Relaxed surfaces of NaSc2AsS2 (R-3m)

Miller indices refer to the conventional cell with roughly a = 3.8 Å, c = 29.6 Å. A slab's termination, or an adsorbate's site, needn't be the most stable one. Unless it was free, the lattice is the bulk crystal's, which may come from another functional.

A (01-18) slab (5 As, 5 Na, 10 S and 10 Sc atoms), relaxed in r2SCAN:
30
Lattice="3.7825 0 0 0 13.2557 0 0 0 25.4946" pbc="T T F"
S 0 5.287 7.484
Sc 1.891 7.021 7.741
As 0 8.982 7.723
Na 0 2.204 7.906
Sc 1.891 10.906 8.207
S 0 12.64 8.157
S 1.891 3.036 9.879
Sc 0 4.834 9.995
Na 1.891 0.135 10.263
As 1.891 6.78 10.336
Sc 0 8.732 10.524
S 1.891 10.506 10.695
S 0 0.887 12.381
Sc 1.891 2.67 12.463
As 0 4.621 12.747
Na 0 11.249 12.747
Sc 1.891 6.572 13.032
S 0 8.355 13.114
S 1.891 11.992 14.799
Sc 0 0.51 14.971
As 1.891 2.462 15.159
Na 1.891 9.107 15.232
Sc 0 4.408 15.499
S 1.891 6.206 15.616
S 0 9.858 17.337
Sc 1.891 11.592 17.288
Na 0 7.037 17.589
As 0 0.26 17.771
Sc 1.891 2.221 17.754
S 0 3.954 18.011

A (0001) slab (4 As, 4 Na, 8 S and 8 Sc atoms), relaxed in r2SCAN:
24
Lattice="3.7825 0 0 0 6.5515 0 0 0 34.8406" pbc="T T F"
Na 0 6.529 7.82
S 0 2.158 9.382
S 1.891 5.491 9.392
Sc 1.891 3.261 10.706
Sc 0 0.028 10.887
As 0 4.355 12.413
As 1.891 1.12 12.456
Sc 0 2.2 14.084
Sc 1.891 5.457 14.056
S 0 0.002 15.482
S 1.891 3.288 15.493
Na 0 2.175 17.431
Na 1.891 5.468 17.41
S 0 4.356 19.347
S 1.891 1.09 19.358
Sc 0 2.186 20.785
Sc 1.891 5.444 20.756
As 1.891 3.288 22.428
As 0 6.524 22.384
Sc 1.891 1.064 23.953
Sc 0 4.383 24.135
S 0 2.153 25.449
S 1.891 5.486 25.458
Na 1.891 1.114 27.02

A (01-15) slab (10 As, 10 Na, 20 S and 20 Sc atoms), relaxed in r2SCAN:
60
Lattice="7.565 0 0 1.8913 11.3672 0 0 0 29.266" pbc="T T F"
Na 5.67 1.508 7.795
S 3.784 10.23 8.446
S 7.563 10.286 8.491
As 3.774 6.648 8.803
As 7.573 6.665 8.796
Sc 1.911 8.649 8.87
Sc 5.654 8.644 8.871
Sc 1.888 4.787 9.217
S 3.813 3.028 9.288
S 7.534 3.027 9.287
Sc 5.676 4.843 9.263
Na 0.1 0.22 10.186
Na 3.684 0.217 10.188
S 1.895 8.794 11.389
S 5.669 8.792 11.389
Sc 3.779 7.034 11.597
Sc 7.569 7.039 11.59
As 1.89 5.072 11.807
As 5.675 5.088 11.837
Sc 3.791 3.105 11.91
Sc 7.556 3.105 11.91
S 1.891 1.357 12.171
S 5.674 1.352 12.17
Na 3.781 9.973 13.206
Na 7.566 9.989 13.182
S 3.78 7.216 14.202
S 7.568 7.218 14.198
Sc 1.89 5.458 14.501
Sc 5.675 5.463 14.507
As 3.783 3.501 14.633
As 7.565 3.501 14.633
Sc 1.89 1.539 14.759
Sc 5.675 1.543 14.765
S 1.889 11.15 15.068
S 5.676 11.153 15.064
Na 1.89 8.38 16.084
Na 5.675 8.395 16.06
S 1.891 5.649 17.096
S 5.674 5.645 17.095
As 1.89 1.913 17.429
Sc 3.774 3.897 17.356
Sc 7.574 3.897 17.355
As 5.675 1.929 17.459
Sc 1.887 11.329 17.676
Sc 5.678 11.334 17.669
S 3.787 9.577 17.877
S 7.561 9.574 17.877
Na 3.881 6.784 19.078
Na 7.465 6.781 19.08
Sc 1.889 2.158 20.003
Sc 5.677 2.214 20.048
S 3.752 3.973 19.978
S 7.596 3.974 19.979
Sc 3.803 9.725 20.395
Sc 7.545 9.72 20.396
As 7.557 0.337 20.47
As 3.791 0.353 20.463
S 1.893 8.083 20.775
S 5.672 8.138 20.82
Na 1.895 5.493 21.471

A (0 1 -1 11) slab (10 As, 10 Na, 20 S and 20 Sc atoms), relaxed in r2SCAN:
60
Lattice="7.565 0 0 1.8913 15.61 0 0 0 25.3613" pbc="T T F"
Na 7.565 10.026 7.415
S 3.783 12.66 7.559
S 7.566 12.666 7.618
Sc 1.912 14.279 8.146
Sc 5.655 14.279 8.146
As 1.892 0.605 8.431
As 5.674 0.59 8.429
Sc 3.786 2.384 9.215
Sc 7.562 2.384 9.215
S 1.892 4.108 9.432
S 5.674 4.112 9.426
S 1.841 9.911 9.581
S 5.725 9.912 9.581
Na 1.913 6.845 9.724
Na 5.652 6.848 9.723
Sc 3.783 11.617 9.851
Sc 7.565 11.725 10.062
As 1.916 13.558 10.653
As 5.65 13.558 10.652
Sc 3.783 15.474 11.148
Sc 7.565 15.46 11.134
S 3.788 1.581 11.601
S 7.56 1.581 11.6
Na 3.783 4.493 11.623
Na 7.566 4.495 11.617
S 3.782 7.432 11.718
S 7.565 7.42 11.712
Sc 1.884 9.199 12.075
Sc 5.681 9.199 12.075
As 3.782 11.054 12.63
As 7.565 11.057 12.731
Sc 1.898 12.913 13.286
Sc 5.667 12.913 13.286
S 3.783 14.692 13.649
S 7.565 14.679 13.643
Na 1.89 2.007 13.745
Na 5.673 2.008 13.739
S 1.896 4.921 13.761
S 5.669 4.921 13.761
Sc 7.565 6.638 14.214
Sc 3.782 6.652 14.227
As 1.866 8.553 14.709
As 5.698 8.553 14.709
Sc 3.782 10.387 15.3
Sc 7.565 10.494 15.51
Na 1.87 15.267 15.637
Na 5.696 15.264 15.638
S 1.942 12.2 15.78
S 5.623 12.2 15.781
S 3.782 2.39 15.935
S 7.564 2.393 15.93
Sc 1.894 4.118 16.146
Sc 5.67 4.117 16.146
As 3.782 5.912 16.932
As 7.564 5.897 16.93
Sc 1.871 7.833 17.215
Sc 5.693 7.833 17.216
S 3.782 9.446 17.743
S 7.565 9.452 17.803
Na 3.782 12.085 17.947
